Relaxed crystal structures

Tb2GaSe (Cmcm), relaxed in r2SCAN:
{"group": "Cmcm", "cell": {"a": 4.255, "b": 22.336, "c": 4.041}, "sites": [["Tb", "4c", 0, 0.065, 0.25], ["Tb", "4c", 0, 0.3216, 0.25], ["Ga", "4c", 0, 0.461, 0.25], ["Se", "4c", 0, 0.1921, 0.25]]}

Dy2TeS2 (Pnma), relaxed in r2SCAN:
{"group": "Pnma", "cell": {"a": 11.335, "b": 3.919, "c": 10.878}, "sites": [["Dy", "4c", 0.9907, 0.25, 0.3248], ["Dy", "4c", 0.3149, 0.25, 0.4776], ["S", "4c", 0.0425, 0.25, 0.8696], ["S", "4c", 0.8841, 0.25, 0.5576], ["Te", "4c", 0.2264, 0.25, 0.1924]]}

Dy2S3 (Pnma), relaxed in r2SCAN:
{"group": "Pnma", "cell": {"a": 10.618, "b": 3.862, "c": 10.481}, "sites": [["Dy", "4c", 0.9899, 0.25, 0.3133], ["Dy", "4c", 0.3083, 0.25, 0.5042], ["S", "4c", 0.0462, 0.25, 0.873], ["S", "4c", 0.8811, 0.25, 0.5556], ["S", "4c", 0.2271, 0.25, 0.1951]]}
